Relaxed surfaces of EuLu2O4 (Pnma)

Miller indices refer to the conventional cell with roughly a = 9.8 Å, b = 3.3 Å, c = 11.6 Å. A slab's termination, or an adsorbate's site, needn't be the most stable one. Unless it was free, the lattice is the bulk crystal's, which may come from another functional.

A (101) slab (16 Eu, 32 Lu and 64 O atoms), relaxed in r2SCAN with the first 48 atoms held:
112
Lattice="6.6437 0 0 0 15.3309 0 0 0 30.5743" pbc="T T F"
O 2.491 11.946 12.025
O 5.813 11.946 12.025
O 0.83 6.684 12.137
O 4.152 6.684 12.137
Eu 2.491 4.739 12.195
Eu 5.813 4.739 12.195
Lu 0.83 1.478 12.687
Lu 4.152 1.478 12.687
Lu 2.491 13.853 13.151
Lu 5.813 13.853 13.151
Eu 0.83 10.592 13.643
Eu 4.152 10.592 13.643
O 2.491 8.647 13.702
O 5.813 8.647 13.702
O 0.83 3.385 13.814
O 4.152 3.385 13.814
O 2.491 0.607 14.018
O 5.813 0.607 14.018
Lu 0.83 7.189 14.337
Lu 4.152 7.189 14.337
O 0.83 13.278 14.425
O 4.152 13.278 14.425
O 2.491 5.837 14.69
O 5.813 5.837 14.69
Lu 2.491 3.714 15.287
Lu 5.813 3.714 15.287
O 2.491 11.053 15.536
O 5.813 11.053 15.536
Eu 0.83 0.223 15.926
Eu 4.152 0.223 15.926
O 0.83 7.98 16.406
O 4.152 7.98 16.406
Lu 0.83 12.334 16.419
Lu 4.152 12.334 16.419
O 2.491 2.012 16.697
O 5.813 2.012 16.697
O 0.83 4.369 16.699
O 4.152 4.369 16.699
Lu 2.491 9.378 16.977
Lu 5.813 9.378 16.977
O 2.491 13.732 16.989
O 5.813 13.732 16.989
Eu 2.491 6.158 17.47
Eu 5.813 6.158 17.47
O 0.83 10.66 17.86
O 4.152 10.66 17.86
Lu 0.83 2.668 18.108
Lu 4.152 2.668 18.108
Lu 5.813 12.602 7.893
O 5.813 4.698 8.148
O 2.491 4.68 8.182
Eu 0.864 9.168 8.525
Eu 4.119 9.168 8.525
Lu 0.832 5.751 8.893
Lu 4.151 5.751 8.893
O 0.838 1.509 9.111
O 4.145 1.509 9.111
O 5.813 10.914 9.118
O 0.642 13.374 9.118
O 4.34 13.374 9.118
O 5.813 7.426 9.333
O 2.491 10.779 9.281
Lu 5.813 2.91 9.403
O 2.491 7.409 9.353
Lu 2.491 2.877 9.454
Eu 2.491 14.965 9.689
Eu 5.813 15.185 10.006
O 0.809 4.3 10.403
O 4.174 4.3 10.403
Lu 0.87 11.662 10.533
Lu 4.113 11.662 10.533
O 0.804 9.497 11.164
O 4.179 9.497 11.164
O 5.813 2.106 11.483
O 2.491 2.206 11.543
Lu 2.491 8.146 11.498
Lu 5.813 8.115 11.497
O 0.842 14.708 11.82
O 4.141 14.708 11.82
O 0.815 0.504 18.663
O 4.167 0.504 18.663
O 2.491 8.305 18.839
O 5.813 8.454 18.94
Lu 5.813 14.507 19.046
Lu 2.491 14.572 19.051
O 0.853 5.68 19.302
O 4.13 5.68 19.302
O 2.491 2.838 19.578
O 5.813 2.843 19.568
Eu 2.491 11.127 19.561
O 0.856 13.089 19.74
O 4.127 13.089 19.74
Eu 5.813 10.89 20.047
Lu 0.831 7.74 20.273
Lu 4.152 7.74 20.273
Lu 5.813 4.857 20.842
Lu 2.491 4.896 20.878
Eu 0.83 1.733 21.135
Eu 4.153 1.733 21.135
O 1.035 9.842 21.097
O 3.948 9.842 21.097
O 5.813 15.062 21.348
O 5.813 6.919 21.355
O 2.491 15.062 21.357
O 2.491 7.036 21.481
O 0.838 3.902 21.773
O 4.145 3.902 21.773
Lu 0.818 13.5 21.796
Lu 4.164 13.5 21.796
O 5.813 12.308 22.169
O 2.491 12.158 22.348
Lu 2.491 10.029 22.453
